Relaxed surfaces of ThTa2O7 (Cmcm)

Miller indices refer to the conventional cell with roughly a = 6.4 Å, b = 9.9 Å, c = 7.7 Å. A slab's termination, or an adsorbate's site, needn't be the most stable one. Unless it was free, the lattice is the bulk crystal's, which may come from another functional.

A (100) slab (56 O, 16 Ta and 8 Th atoms), relaxed in r2SCAN with the first 32 atoms held:
80
Lattice="7.572 0 0 0 9.9461 0 0 0 27.7168" pbc="T T F"
O 0 0 12.25
O 3.786 0 12.25
O 5.679 1.814 12.25
Ta 0.023 1.899 12.25
Ta 3.763 1.899 12.25
O 1.893 2.65 12.25
Th 5.679 4.842 12.25
Th 1.893 5.104 12.25
O 5.679 7.296 12.25
Ta 3.809 8.048 12.25
Ta 7.549 8.048 12.25
O 1.893 8.132 12.25
O 4.134 3.595 13.473
O 7.224 3.595 13.473
O 0.348 6.351 13.473
O 3.438 6.351 13.473
O 0.348 1.378 14.243
O 3.438 1.378 14.243
O 4.134 8.568 14.243
O 7.224 8.568 14.243
Th 1.893 0.131 15.467
O 5.679 2.323 15.467
Ta 3.809 3.075 15.467
Ta 7.549 3.075 15.467
O 1.893 3.159 15.467
O 0 4.973 15.467
O 3.786 4.973 15.467
O 5.679 6.787 15.467
Ta 0.023 6.872 15.467
Ta 3.763 6.872 15.467
O 1.893 7.623 15.467
Th 5.679 9.815 15.467
O 0.427 1.623 7.879
O 3.359 1.623 7.879
O 4.213 8.323 7.879
O 7.145 8.323 7.879
O 0 4.973 8.442
O 3.786 4.973 8.442
Th 1.893 0.318 8.939
O 5.679 2.57 8.903
O 1.893 7.376 8.903
Th 5.679 9.628 8.939
Ta 0.009 3.113 9.067
Ta 3.777 3.113 9.067
Ta 3.795 6.833 9.067
Ta 7.563 6.833 9.067
O 1.893 3.384 9.407
O 5.679 6.562 9.407
O 0.354 1.407 10.298
O 3.432 1.407 10.298
O 4.14 8.539 10.298
O 7.218 8.539 10.298
O 4.143 3.665 10.987
O 7.215 3.665 10.987
O 0.357 6.281 10.987
O 3.429 6.281 10.987
O 0.357 1.308 16.73
O 3.429 1.308 16.73
O 4.143 8.638 16.73
O 7.215 8.638 16.73
O 4.14 3.566 17.419
O 7.218 3.566 17.419
O 0.354 6.38 17.419
O 3.432 6.38 17.419
O 5.679 1.589 18.31
O 1.893 8.357 18.31
Ta 3.795 1.86 18.649
Ta 7.563 1.86 18.649
Ta 0.009 8.086 18.649
Ta 3.777 8.086 18.649
O 1.893 2.403 18.814
Th 5.679 4.655 18.778
Th 1.893 5.291 18.778
O 5.679 7.543 18.814
O 0 0 19.275
O 3.786 0 19.275
O 4.213 3.35 19.838
O 7.145 3.35 19.838
O 0.427 6.596 19.838
O 3.359 6.596 19.838

A (110) slab (28 O, 8 Ta and 4 Th atoms), relaxed in r2SCAN with the first 18 atoms held:
40
Lattice="5.9227 0 0 0 7.572 0 0 0 26.2813" pbc="T T F"
O 3.987 4.134 11.365
O 0.224 5.679 11.425
O 3.987 7.224 11.365
Ta 0.153 0.023 11.471
Ta 0.153 3.763 11.471
O 5.445 1.893 11.879
O 1.672 0.348 12.862
O 1.672 3.438 12.862
Th 3.604 5.679 13.069
Th 3.384 1.893 13.212
O 5.316 4.134 13.419
O 5.316 7.224 13.419
O 1.543 5.679 14.403
Ta 0.913 3.809 14.81
Ta 0.913 7.549 14.81
O 3.001 0.348 14.916
O 0.842 1.893 14.856
O 3.001 3.438 14.916
O 2.598 0.42 7.798
O 2.598 3.366 7.798
Th 1.116 1.893 8.569
O 3.555 5.679 9.081
O 5.347 0.417 9.401
O 5.347 3.369 9.401
Ta 3.479 3.807 9.405
Ta 3.479 7.551 9.405
O 3.189 1.893 9.897
O 1.627 0.117 10.274
O 1.627 3.669 10.274
O 5.361 3.903 16.007
O 5.361 7.455 16.007
O 3.799 5.679 16.384
Ta 3.509 0.021 16.876
Ta 3.509 3.765 16.876
O 1.641 4.203 16.881
O 1.641 7.155 16.881
O 3.433 1.893 17.201
Th 5.872 5.679 17.713
O 4.39 4.206 18.484
O 4.39 7.152 18.484
